Relaxed structures from a DFT study of O at the coincidence interface of Al(111) with Ti-terminated TiN(111)

They can include metastable forms and reference structures, such as a clean host or a free molecule. Learned potentials proposed many of the starting structures, and made any amorphous part.

A periodic cell (256 Al and 1 O atoms), relaxed in r2SCAN:
257
Lattice="15.9786 0 0 0 15.9786 0 0 0 15.9786" pbc="T T T"
Al 4.024 0 0
Al 7.989 0 0
Al 9.982 1.999 -0.001
Al 13.958 2 -0.002
Al 7.993 3.996 -0.001
Al 11.979 4 0.002
Al 15.975 4.017 -0.001
Al 6 5.998 0
Al 9.987 5.992 0.002
Al 13.975 5.996 0.002
Al 4.001 7.994 0
Al 7.992 7.992 0
Al 11.98 7.991 0.001
Al 2 9.984 -0.001
Al 9.984 9.984 0
Al 4 11.978 0
Al 7.99 11.982 -0.001
Al 1.998 13.956 -0.001
Al 5.998 13.981 0.001
Al 9.984 13.979 0
O 0.999 0.999 0.999
Al 9.982 -0.001 1.999
Al 4.023 1.998 1.998
Al 7.989 1.998 1.998
Al 11.964 2 2.001
Al 1.998 4.021 2
Al 5.998 3.996 1.997
Al 9.984 3.997 1.998
Al 13.953 4.018 2.007
Al 4 5.998 1.998
Al 7.99 5.995 1.999
Al 11.975 6 2.003
Al 15.975 6.007 2.001
Al 2 7.993 1.999
Al 5.996 7.991 2.001
Al 9.984 7.992 1.998
Al 13.979 7.992 2.001
Al 0.002 9.982 2.001
Al 4.001 9.982 1.999
Al 7.992 9.985 1.998
Al 11.98 9.985 1.997
Al 2.003 11.967 2.002
Al 6 11.978 1.998
Al 9.987 11.984 1.997
Al 13.975 11.98 1.997
Al 4.022 13.955 2.005
Al 7.993 13.981 1.999
Al 11.979 13.976 1.996
Al 15.975 13.959 1.999
Al 6.01 15.975 2.002
Al 13.958 15.977 2
Al 15.896 2.074 2.074
Al 2.079 15.901 2.076
Al 7.993 -0.001 3.996
Al 11.979 0.002 4
Al 15.975 -0.001 4.018
Al 1.998 2 4.021
Al 5.998 1.997 3.996
Al 9.984 1.998 3.997
Al 13.953 2.006 4.018
Al 3.997 3.997 3.997
Al 7.988 3.997 3.997
Al 11.972 4 4.001
Al 15.97 4.02 4.02
Al 1.996 5.997 4
Al 5.991 5.993 3.995
Al 9.982 5.994 3.996
Al 13.973 6.004 4.004
Al 3.996 7.99 3.998
Al 7.99 7.99 3.996
Al 11.981 7.993 3.998
Al 15.977 7.993 4.001
Al 1.997 9.983 3.999
Al 5.993 9.985 3.998
Al 9.987 9.987 3.996
Al 13.977 9.985 4
Al 4.003 11.974 4.005
Al 7.991 11.982 3.996
Al 11.986 11.987 3.995
Al 15.977 11.98 4.001
Al 2.009 13.954 4.023
Al 6.003 13.973 4.003
Al 9.988 13.981 3.996
Al 13.979 13.98 3.996
Al 4.021 15.972 4.021
Al 6 0 5.998
Al 9.987 0.001 5.993
Al 13.975 0.001 5.996
Al 4 1.998 5.998
Al 7.99 1.999 5.995
Al 11.975 2.002 6
Al 15.975 2.001 6.008
Al 1.996 4 5.998
Al 5.991 3.994 5.994
Al 9.982 3.996 5.994
Al 13.973 4.004 6.005
Al 3.992 5.994 5.994
Al 7.99 5.995 5.995
Al 11.983 5.995 5.995
Al 15.975 6.003 6.003
Al 1.999 7.991 5.996
Al 5.99 7.991 5.993
Al 9.985 7.99 5.994
Al 13.98 7.993 5.995
Al 0 9.986 5.996
Al 3.997 9.985 5.995
Al 7.99 9.988 5.994
Al 11.984 9.99 5.996
Al 1.999 11.975 6.002
Al 5.99 11.98 5.997
Al 9.989 11.981 5.995
Al 13.98 11.984 5.992
Al 4.003 13.972 6.003
Al 7.991 13.981 5.995
Al 11.986 13.982 5.99
Al 15.977 13.975 5.997
Al 2.003 15.974 6.01
Al 4.001 -0.001 7.994
Al 7.992 0 7.992
Al 11.98 0.001 7.992
Al 2 1.999 7.993
Al 5.996 2.001 7.991
Al 9.984 1.998 7.993
Al 13.979 2 7.992
Al 3.996 3.998 7.99
Al 7.99 3.996 7.99
Al 11.981 3.997 7.994
Al 15.977 4.001 7.993
Al 1.999 5.996 7.991
Al 5.99 5.993 7.992
Al 9.985 5.994 7.99
Al 13.98 5.995 7.994
Al -0.001 7.991 7.991
Al 3.994 7.99 7.99
Al 7.987 7.992 7.992
Al 11.984 7.991 7.991
Al 1.997 9.985 7.991
Al 5.992 9.987 7.99
Al 9.988 9.985 7.992
Al 13.979 9.988 7.989
Al 0 11.98 7.991
Al 3.997 11.981 7.992
Al 7.99 11.983 7.989
Al 11.984 11.981 7.987
Al 1.997 13.977 7.994
Al 5.993 13.979 7.992
Al 9.987 13.981 7.99
Al 13.977 13.976 7.992
Al 0.002 15.976 7.995
Al 2 -0.001 9.984
Al 9.984 0 9.984
Al 0.002 2.001 9.982
Al 4.001 1.999 9.983
Al 7.992 1.998 9.985
Al 11.98 1.997 9.986
Al 1.997 3.999 9.983
Al 5.993 3.998 9.985
Al 9.987 3.996 9.987
Al 13.977 4 9.985
Al 0 5.996 9.986
Al 3.997 5.995 9.985
Al 7.99 5.994 9.988
Al 11.984 5.996 9.99
Al 1.997 7.991 9.986
Al 5.992 7.99 9.987
Al 9.988 7.992 9.985
Al 13.979 7.989 9.988
Al -0.001 9.986 9.986
Al 3.994 9.986 9.986
Al 7.987 9.984 9.985
Al 11.984 9.986 9.986
Al 1.999 11.98 9.986
Al 5.99 11.984 9.985
Al 9.985 11.983 9.987
Al 13.98 11.981 9.983
Al 3.996 13.979 9.986
Al 7.99 13.981 9.987
Al 11.981 13.979 9.983
Al 15.977 13.976 9.984
Al 5.996 15.976 9.986
Al 13.979 15.976 9.985
Al 4 0 11.979
Al 7.99 -0.001 11.982
Al 2.003 2.002 11.967
Al 6 1.998 11.979
Al 9.987 1.997 11.984
Al 13.975 1.996 11.981
Al 4.003 4.005 11.974
Al 7.991 3.996 11.982
Al 11.986 3.995 11.987
Al 15.977 4.001 11.98
Al 1.999 6.002 11.975
Al 5.99 5.996 11.98
Al 9.989 5.995 11.982
Al 13.98 5.992 11.984
Al 0 7.991 11.981
Al 3.997 7.992 11.982
Al 7.99 7.989 11.983
Al 11.984 7.987 11.981
Al 1.999 9.986 11.981
Al 5.99 9.985 11.984
Al 9.985 9.987 11.983
Al 13.98 9.983 11.982
Al 3.992 11.983 11.983
Al 7.99 11.982 11.982
Al 11.983 11.982 11.982
Al 15.975 11.973 11.974
Al 1.996 13.976 11.979
Al 5.991 13.982 11.983
Al 9.982 13.98 11.983
Al 13.973 13.973 11.973
Al 11.975 15.974 11.977
Al 15.975 15.976 11.969
Al 5.998 0.001 13.981
Al 9.984 0 13.98
Al 4.022 2.005 13.956
Al 7.993 1.999 13.981
Al 11.979 1.996 13.977
Al 15.975 1.999 13.959
Al 2.01 4.023 13.954
Al 6.003 4.003 13.974
Al 9.988 3.996 13.981
Al 13.979 3.996 13.98
Al 4.003 6.002 13.972
Al 7.991 5.995 13.981
Al 11.986 5.99 13.982
Al 15.977 5.997 13.976
Al 1.997 7.994 13.977
Al 5.993 7.991 13.979
Al 9.987 7.99 13.981
Al 13.977 7.992 13.977
Al 3.996 9.986 13.979
Al 7.99 9.987 13.981
Al 11.981 9.983 13.979
Al 15.977 9.984 13.976
Al 1.996 11.979 13.977
Al 5.991 11.983 13.982
Al 9.982 11.983 13.98
Al 13.973 11.972 13.973
Al 3.997 13.979 13.979
Al 7.988 13.98 13.98
Al 11.972 13.976 13.976
Al 15.97 13.957 13.957
Al 1.998 15.977 13.956
Al 13.953 15.97 13.959
Al 2.079 2.076 15.901
Al 15.896 15.903 15.903
Al 6.01 2.002 15.975
Al 4.022 4.021 15.972
Al 2.003 6.009 15.974
Al 0.002 7.994 15.976
Al 5.996 9.986 15.976
Al 13.979 9.985 15.976
Al 11.975 11.977 15.974
Al 15.975 11.969 15.976
Al 13.953 13.958 15.97
Al 11.964 15.976 15.976

A periodic cell (255 Al and 1 O atoms), relaxed in r2SCAN:
256
Lattice="15.9786 0 0 0 15.9786 0 0 0 15.9786" pbc="T T T"
Al 0.004 3.987 -0.001
Al 13.992 5.994 -0.001
Al 13.951 14.017 0.004
O 10.98 1.006 1.007
Al 0.028 1.996 1.996
Al 4 1.995 1.995
Al 7.968 1.988 1.989
Al 12.083 2.009 2.009
Al 2.003 3.992 1.992
Al 5.995 3.988 1.992
Al 9.993 4.015 1.992
Al 14.008 4.006 1.999
Al 0.01 5.994 1.997
Al 4 5.988 1.994
Al 7.991 5.99 1.993
Al 11.992 6.005 1.996
Al 2.003 7.986 1.993
Al 5.991 7.982 1.995
Al 9.988 7.985 1.996
Al 13.986 7.986 1.998
Al 0.007 9.984 1.993
Al 3.995 9.98 1.992
Al 7.987 9.979 1.994
Al 11.986 9.974 1.995
Al 1.997 11.982 1.988
Al 5.991 11.978 1.99
Al 9.983 11.96 1.999
Al 13.991 11.974 1.994
Al 0.011 13.972 1.994
Al 3.996 13.978 1.992
Al 7.974 13.959 1.998
Al 12 13.966 1.986
Al 9.97 15.888 2.011
Al 2.008 15.975 1.992
Al 5.979 15.97 1.993
Al 14.002 15.965 1.988
Al 2.003 1.992 3.992
Al 5.995 1.992 3.989
Al 9.993 1.992 4.015
Al 14.008 1.999 4.007
Al 0.014 3.996 3.996
Al 4.002 3.991 3.991
Al 7.992 3.993 3.993
Al 11.995 3.99 3.99
Al 2.004 5.987 3.991
Al 5.998 5.986 3.989
Al 9.994 5.988 3.995
Al 13.992 5.995 3.996
Al 0.003 7.988 3.994
Al 3.998 7.983 3.992
Al 7.995 7.983 3.994
Al 11.989 7.988 3.997
Al 1.999 9.982 3.993
Al 5.997 9.981 3.993
Al 9.992 9.978 3.995
Al 13.984 9.982 3.995
Al 0.003 11.977 3.995
Al 3.997 11.979 3.99
Al 7.985 11.97 3.999
Al 11.988 11.981 3.99
Al 1.996 13.98 3.989
Al 5.992 13.974 3.994
Al 9.984 13.957 4.01
Al 13.993 13.969 4.001
Al 0.004 15.977 3.988
Al 3.997 15.973 3.989
Al 7.994 15.971 3.99
Al 11.998 15.971 4.018
Al 13.992 -0.001 5.994
Al 0.01 1.997 5.994
Al 4 1.994 5.988
Al 7.991 1.993 5.99
Al 11.992 1.996 6.005
Al 2.004 3.991 5.987
Al 5.998 3.989 5.987
Al 9.994 3.995 5.989
Al 13.992 3.996 5.995
Al 0.001 5.99 5.99
Al 3.999 5.988 5.988
Al 7.998 5.987 5.988
Al 11.99 5.992 5.992
Al 1.999 7.986 5.988
Al 5.999 7.985 5.988
Al 9.991 7.985 5.992
Al 13.985 7.988 5.992
Al -0.001 9.985 5.992
Al 3.998 9.984 5.99
Al 7.992 9.98 5.992
Al 11.989 9.981 5.994
Al 1.997 11.978 5.993
Al 5.999 11.976 5.992
Al 9.991 11.971 5.995
Al 13.983 11.978 5.99
Al 0.003 13.978 5.987
Al 3.998 13.978 5.991
Al 7.987 13.971 5.991
Al 11.99 13.971 5.996
Al 2.001 15.977 5.987
Al 5.994 15.975 5.985
Al 9.986 15.97 6.006
Al 2.003 1.992 7.987
Al 5.991 1.995 7.982
Al 9.988 1.995 7.985
Al 13.986 1.998 7.986
Al 0.003 3.993 7.988
Al 3.998 3.992 7.984
Al 7.995 3.993 7.983
Al 11.989 3.997 7.988
Al 1.999 5.988 7.986
Al 5.999 5.988 7.986
Al 9.991 5.992 7.985
Al 13.985 5.992 7.988
Al 0.002 7.988 7.989
Al 4 7.989 7.99
Al 7.995 7.985 7.986
Al 11.988 7.987 7.987
Al 1.995 9.981 7.99
Al 5.996 9.982 7.987
Al 9.992 9.981 7.987
Al 13.985 9.985 7.988
Al 0 11.979 7.986
Al 3.997 11.978 7.987
Al 7.993 11.976 7.987
Al 11.988 11.976 7.989
Al 1.999 13.976 7.989
Al 5.995 13.974 7.984
Al 9.99 13.971 7.991
Al 13.988 13.972 7.99
Al 0.007 15.975 7.989
Al 3.996 15.975 7.986
Al 7.987 15.973 7.987
Al 11.986 15.973 7.992
Al 0.007 1.992 9.984
Al 3.995 1.992 9.98
Al 7.987 1.994 9.98
Al 11.986 1.995 9.974
Al 1.999 3.993 9.982
Al 5.997 3.993 9.982
Al 9.992 3.995 9.978
Al 13.984 3.995 9.983
Al -0.001 5.992 9.986
Al 3.998 5.99 9.984
Al 7.992 5.991 9.98
Al 11.989 5.994 9.981
Al 1.995 7.989 9.982
Al 5.996 7.987 9.982
Al 9.992 7.987 9.982
Al 13.985 7.988 9.985
Al 0 9.984 9.984
Al 3.998 9.981 9.982
Al 7.994 9.981 9.981
Al 11.986 9.986 9.986
Al 1.996 11.981 9.985
Al 5.996 11.982 9.98
Al 9.99 11.974 9.983
Al 13.983 11.981 9.987
Al 3.994 13.978 9.981
Al 7.993 13.975 9.982
Al 11.988 13.974 9.981
Al 15.977 13.978 9.989
Al 1.997 15.973 9.986
Al 5.99 15.972 9.982
Al 9.988 15.971 9.978
Al 13.983 15.971 9.983
Al 1.997 1.988 11.982
Al 5.991 1.99 11.979
Al 9.983 1.999 11.961
Al 13.991 1.994 11.975
Al 0.003 3.994 11.978
Al 3.997 3.989 11.98
Al 7.985 3.999 11.971
Al 11.988 3.99 11.982
Al 1.997 5.992 11.979
Al 5.999 5.992 11.976
Al 9.991 5.995 11.971
Al 13.983 5.99 11.978
Al 0 7.986 11.979
Al 3.997 7.987 11.978
Al 7.993 7.986 11.977
Al 11.988 7.989 11.976
Al 1.996 9.985 11.982
Al 5.996 9.979 11.982
Al 9.99 9.982 11.975
Al 13.983 9.987 11.982
Al 3.993 11.979 11.979
Al 7.99 11.974 11.975
Al 11.988 11.989 11.989
Al 15.977 11.981 11.982
Al 1.995 13.98 11.985
Al 5.994 13.98 11.978
Al 9.99 13.969 11.972
Al 13.979 13.981 11.985
Al 3.995 15.974 11.981
Al 7.993 15.973 11.981
Al 11.986 15.973 11.975
Al 15.971 15.969 11.995
Al 13.951 0.004 14.017
Al 0.011 1.994 13.972
Al 3.996 1.991 13.979
Al 7.974 1.997 13.959
Al 12 1.986 13.967
Al 1.996 3.988 13.98
Al 5.992 3.994 13.974
Al 9.984 4.01 13.957
Al 13.993 4.001 13.97
Al 0.003 5.986 13.979
Al 3.998 5.99 13.979
Al 7.988 5.99 13.971
Al 11.99 5.996 13.972
Al 1.999 7.989 13.977
Al 5.995 7.983 13.975
Al 9.99 7.99 13.971
Al 13.988 7.99 13.972
Al 3.994 9.981 13.979
Al 7.993 9.982 13.976
Al 11.988 9.981 13.974
Al 15.977 9.988 13.978
Al 1.995 11.985 13.981
Al 5.994 11.978 13.981
Al 9.99 11.972 13.969
Al 13.979 11.985 13.981
Al 0 13.985 13.985
Al 3.997 13.974 13.975
Al 7.976 13.97 13.97
Al 11.979 14.011 14.011
Al 2.002 15.974 13.98
Al 5.986 15.974 13.976
Al 9.993 15.964 13.962
Al 9.97 2.01 15.889
Al 2.008 1.992 15.975
Al 5.979 1.993 15.97
Al 14.002 1.988 15.965
Al 3.997 3.989 15.974
Al 7.994 3.989 15.971
Al 11.998 4.017 15.971
Al 2.001 5.987 15.977
Al 5.994 5.985 15.975
Al 9.986 6.005 15.97
Al 0.007 7.989 15.976
Al 3.996 7.986 15.975
Al 7.987 7.986 15.974
Al 11.986 7.992 15.973
Al 1.997 9.985 15.974
Al 5.99 9.981 15.972
Al 9.988 9.977 15.972
Al 13.983 9.982 15.971
Al 3.995 11.98 15.974
Al 7.993 11.981 15.973
Al 11.986 11.974 15.974
Al 15.971 11.994 15.97
Al 2.002 13.979 15.974
Al 5.986 13.976 15.974
Al 9.993 13.962 15.965
Al 0.015 15.977 15.977
Al 3.996 15.974 15.974
Al 7.959 15.97 15.971

A periodic cell (77 Al, 36 N, 1 O and 48 Ti atoms), relaxed in r2SCAN with the first 37 atoms held:
162
Lattice="9.8873 2.4465 0 -7.0623 7.3394 0 0 0 23.5013" pbc="T T T"
N 0.51 1.651 18.989
N 8.289 2.084 19.009
N -2.309 2.472 18.959
N 5.453 2.889 18.996
N 2.589 3.69 18.996
N -0.232 4.516 18.959
N -3.041 5.292 18.959
N 4.726 5.708 18.989
N -5.85 6.094 19.009
N 1.867 6.548 19.009
N -0.931 7.368 18.989
N -3.736 8.148 18.996
Ti -0.648 2.906 20.138
Ti -3.495 3.637 20.138
Ti -1.439 5.737 20.138
Ti 3.514 6.868 20.136
Ti -6.95 7.361 20.136
Ti 0.68 7.838 20.136
Ti 4.964 1.277 20.159
Ti 2.175 2.038 20.159
Ti 7.121 3.331 20.173
Ti 4.229 4.073 20.159
Ti 1.371 4.913 20.173
Ti -4.187 6.482 20.173
Al 6.525 2.104 22.445
Al 3.789 2.462 22.415
Al 0.879 2.618 22.442
Al 5.379 4.905 22.442
Al 2.732 5.011 22.445
Al -1.953 7.204 22.442
Al -4.951 7.612 22.445
Al -1.913 2.465 22.463
Al -0.424 4.862 22.463
Al -3.245 4.953 22.463
Al 9.144 2.446 22.593
Al 1.126 7.108 22.593
Al 3.923 7.619 22.593
Al 5.164 1.641 1.28
Al -0.482 1.653 1.291
Al 2.354 1.686 1.279
Al -1.876 4.104 1.284
Al 0.984 4.108 1.266
Al 3.8 4.097 1.286
Al 6.586 4.07 1.273
Al -0.454 6.535 1.289
Al 2.419 6.54 1.346
Al -6.136 6.598 1.343
Al -3.311 6.58 1.268
Al 5.195 6.568 1.298
Al 0.914 8.95 1.344
Al 0.952 0.868 3.601
Al -0.468 3.288 3.57
Al 2.356 3.287 3.596
Al 5.159 3.296 3.587
Al 7.985 3.299 3.581
Al -1.882 5.749 3.573
Al 0.944 5.719 3.583
Al 3.775 5.733 3.609
Al 6.587 5.739 3.576
Al -4.695 5.761 3.586
Al -3.298 8.203 3.593
Al -0.496 8.188 3.595
Al 2.356 8.193 3.604
Al 9.413 2.52 5.849
Al 0.917 7.364 5.82
Al -1.902 2.492 5.902
Al 0.929 2.501 5.925
Al 6.544 2.505 5.869
Al -3.298 4.935 5.895
Al -0.492 4.915 5.876
Al 2.349 4.909 5.894
Al 5.173 4.933 5.919
Al -4.712 7.397 5.914
Al -1.917 7.386 5.89
Al 3.775 7.389 5.867
Al 3.753 2.491 5.956
Al 0.905 9.008 7.989
Al -0.48 6.521 8.095
Al -6.186 6.602 8.14
Al 2.372 6.569 8.056
Al -0.557 1.669 8.219
Al 0.951 4.132 8.24
Al 6.56 4.111 8.241
Al -3.319 6.595 8.242
Al 5.189 6.637 8.194
Al 5.175 1.623 8.268
Al 2.296 1.706 8.274
Al -1.896 4.125 8.258
Al 3.802 4.147 8.276
Al 8.347 2.238 10.62
Al -2.288 2.539 10.631
Al 5.459 2.939 10.642
Al 2.559 3.633 10.629
Al -0.26 4.528 10.642
Al -3.067 5.26 10.632
Al -1.042 7.357 10.618
Al -3.74 8.125 10.634
Al 0.545 1.648 10.652
Al 4.743 5.689 10.653
Al -5.824 6.068 10.692
Al 1.978 6.439 10.662
O 0.747 7.808 10.693
Ti 0.732 7.779 12.829
Ti 0.037 0.025 12.876
Ti 4.96 1.258 12.86
Ti 2.148 2.055 12.859
Ti -0.679 2.872 12.873
Ti 7.083 3.298 12.865
Ti -3.51 3.692 12.87
Ti 4.248 4.101 12.862
Ti 1.434 4.905 12.868
Ti -1.391 5.735 12.864
Ti -4.203 6.548 12.874
Ti 3.561 6.947 12.881
N 1.679 0.426 14.039
N -1.15 1.243 14.027
N 6.624 1.652 14.024
N 3.789 2.469 14.039
N 0.969 3.278 14.035
N -1.859 4.099 14.029
N 5.904 4.506 14.033
N -4.682 4.912 14.037
N 3.078 5.318 14.035
N 0.263 6.151 14.023
N -2.56 6.958 14.029
N 2.369 8.174 14.028
Ti 3.32 0.834 15.248
Ti 0.497 1.651 15.247
Ti 8.268 2.061 15.239
Ti -2.325 2.464 15.245
Ti 5.439 2.877 15.241
Ti 2.614 3.69 15.247
Ti -0.213 4.507 15.239
Ti -3.038 5.321 15.245
Ti 4.73 5.724 15.247
Ti -5.859 6.133 15.246
Ti 1.904 6.548 15.24
Ti -0.917 7.365 15.236
N 0.029 0.016 16.512
N 4.97 1.247 16.512
N 2.146 2.054 16.515
N -0.678 2.873 16.503
N 7.09 3.284 16.507
N -3.51 3.685 16.504
N 4.256 4.094 16.515
N 1.431 4.914 16.507
N -1.39 5.732 16.5
N -4.212 6.538 16.511
N 3.549 6.946 16.512
N 0.729 7.773 16.512
Ti -1.146 1.236 17.782
Ti 6.622 1.66 17.776
Ti 3.79 2.464 17.779
Ti 0.968 3.275 17.776
Ti -1.86 4.094 17.765
Ti 5.904 4.5 17.776
Ti -4.693 4.904 17.782
Ti 3.069 5.316 17.779
Ti 0.257 6.143 17.778
Ti -2.564 6.953 17.776
Ti -5.383 7.752 17.779
Ti 2.377 8.172 17.782

A periodic cell (77 Al, 36 N, 1 O and 48 Ti atoms), relaxed in r2SCAN with the first 37 atoms held:
162
Lattice="9.8873 2.4465 0 -7.0623 7.3394 0 0 0 23.5013" pbc="T T T"
N 0.51 1.651 18.989
N 8.289 2.084 19.009
N -2.309 2.472 18.959
N 5.453 2.889 18.996
N 2.589 3.69 18.996
N -0.232 4.516 18.959
N -3.041 5.292 18.959
N 4.726 5.708 18.989
N -5.85 6.094 19.009
N 1.867 6.548 19.009
N -0.931 7.368 18.989
N -3.736 8.148 18.996
Ti -0.648 2.906 20.138
Ti -3.495 3.637 20.138
Ti -1.439 5.737 20.138
Ti 3.514 6.868 20.136
Ti -6.95 7.361 20.136
Ti 0.68 7.838 20.136
Ti 4.964 1.277 20.159
Ti 2.175 2.038 20.159
Ti 7.121 3.331 20.173
Ti 4.229 4.073 20.159
Ti 1.371 4.913 20.173
Ti -4.187 6.482 20.173
Al 6.525 2.104 22.445
Al 3.789 2.462 22.415
Al 0.879 2.618 22.442
Al 5.379 4.905 22.442
Al 2.732 5.011 22.445
Al -1.953 7.204 22.442
Al -4.951 7.612 22.445
Al -1.913 2.465 22.463
Al -0.424 4.862 22.463
Al -3.245 4.953 22.463
Al 9.144 2.446 22.593
Al 1.126 7.108 22.593
Al 3.923 7.619 22.593
Al -0.459 1.67 1.288
Al 2.38 1.697 1.28
Al 5.189 1.652 1.287
Al -1.855 4.111 1.284
Al 1.008 4.116 1.265
Al 3.827 4.107 1.291
Al 6.609 4.08 1.272
Al -0.426 6.542 1.283
Al 2.445 6.546 1.346
Al -6.108 6.616 1.334
Al -3.284 6.59 1.266
Al 5.223 6.576 1.296
Al 0.939 8.958 1.348
Al 0.981 0.897 3.59
Al -0.432 3.319 3.577
Al 2.397 3.313 3.604
Al 5.197 3.309 3.601
Al 8.029 3.321 3.582
Al 0.988 5.74 3.589
Al 6.625 5.75 3.568
Al -4.671 5.785 3.567
Al -1.836 5.774 3.555
Al 3.819 5.753 3.615
Al -3.258 8.221 3.598
Al -0.449 8.205 3.596
Al 2.395 8.208 3.602
Al -3.248 4.966 5.775
Al -1.854 2.53 5.891
Al 0.98 2.545 5.923
Al 6.612 2.532 5.899
Al 9.459 2.54 5.859
Al -0.45 4.977 5.903
Al 2.411 4.958 5.918
Al 5.24 4.966 5.932
Al -4.669 7.431 5.885
Al -1.84 7.409 5.899
Al 0.989 7.409 5.856
Al 3.833 7.418 5.884
Al 3.808 2.518 5.969
Al 2.456 6.616 8.127
Al -6.11 6.657 8.117
Al -3.295 6.847 8.141
Al 0.987 9.039 8.094
Al -0.461 1.687 8.194
Al -1.714 4.09 8.211
Al 6.647 4.144 8.223
Al 1.022 4.196 8.237
Al -0.315 6.614 8.174
Al 5.22 6.643 8.193
Al 5.265 1.7 8.266
Al 2.333 1.808 8.302
Al 3.873 4.177 8.287
O -3.13 5.158 8.879
Al -2.28 2.464 10.647
Al 5.461 2.944 10.646
Al 2.54 3.667 10.626
Al -0.247 4.495 10.645
Al -0.923 7.414 10.646
Al -3.697 8.155 10.643
Al 0.529 1.592 10.664
Al 8.297 2.1 10.674
Al -3.048 5.287 10.734
Al 4.639 5.695 10.653
Al 1.811 6.546 10.67
Al 4.011 8.518 10.677
Ti 0.025 0.011 12.877
Ti 4.966 1.254 12.865
Ti 2.146 2.049 12.859
Ti -0.681 2.863 12.875
Ti 7.081 3.285 12.869
Ti -3.523 3.676 12.859
Ti 4.243 4.093 12.859
Ti 1.422 4.904 12.863
Ti -1.39 5.731 12.861
Ti -4.219 6.546 12.857
Ti 3.536 6.944 12.875
Ti 0.718 7.771 12.871
N 1.671 0.421 14.036
N -1.154 1.237 14.033
N 6.612 1.654 14.035
N 3.785 2.463 14.036
N 0.964 3.273 14.032
N -1.867 4.093 14.02
N 5.897 4.499 14.031
N -4.693 4.908 14.023
N 3.07 5.313 14.034
N 0.253 6.135 14.03
N -2.569 6.952 14.026
N 2.37 8.17 14.034
Ti 3.316 0.83 15.245
Ti 0.493 1.646 15.246
Ti 8.263 2.057 15.248
Ti -2.332 2.462 15.242
Ti 5.435 2.871 15.246
Ti 2.607 3.687 15.245
Ti -0.218 4.504 15.242
Ti -3.044 5.315 15.237
Ti 4.725 5.723 15.242
Ti -5.865 6.127 15.246
Ti 1.899 6.543 15.246
Ti -0.923 7.359 15.244
N 0.028 0.013 16.513
N 4.965 1.244 16.513
N 2.144 2.051 16.514
N -0.682 2.87 16.502
N 7.086 3.283 16.509
N -3.514 3.683 16.5
N 4.253 4.093 16.513
N 1.427 4.91 16.508
N -1.395 5.728 16.5
N -4.215 6.534 16.508
N 3.546 6.944 16.512
N 0.725 7.769 16.513
Ti -1.147 1.236 17.782
Ti 6.619 1.66 17.779
Ti 3.789 2.462 17.78
Ti 0.967 3.274 17.777
Ti -1.862 4.093 17.764
Ti 5.902 4.5 17.775
Ti -4.694 4.902 17.78
Ti 3.067 5.315 17.779
Ti 0.256 6.141 17.78
Ti -2.567 6.951 17.774
Ti -5.384 7.751 17.779
Ti 2.375 8.171 17.785
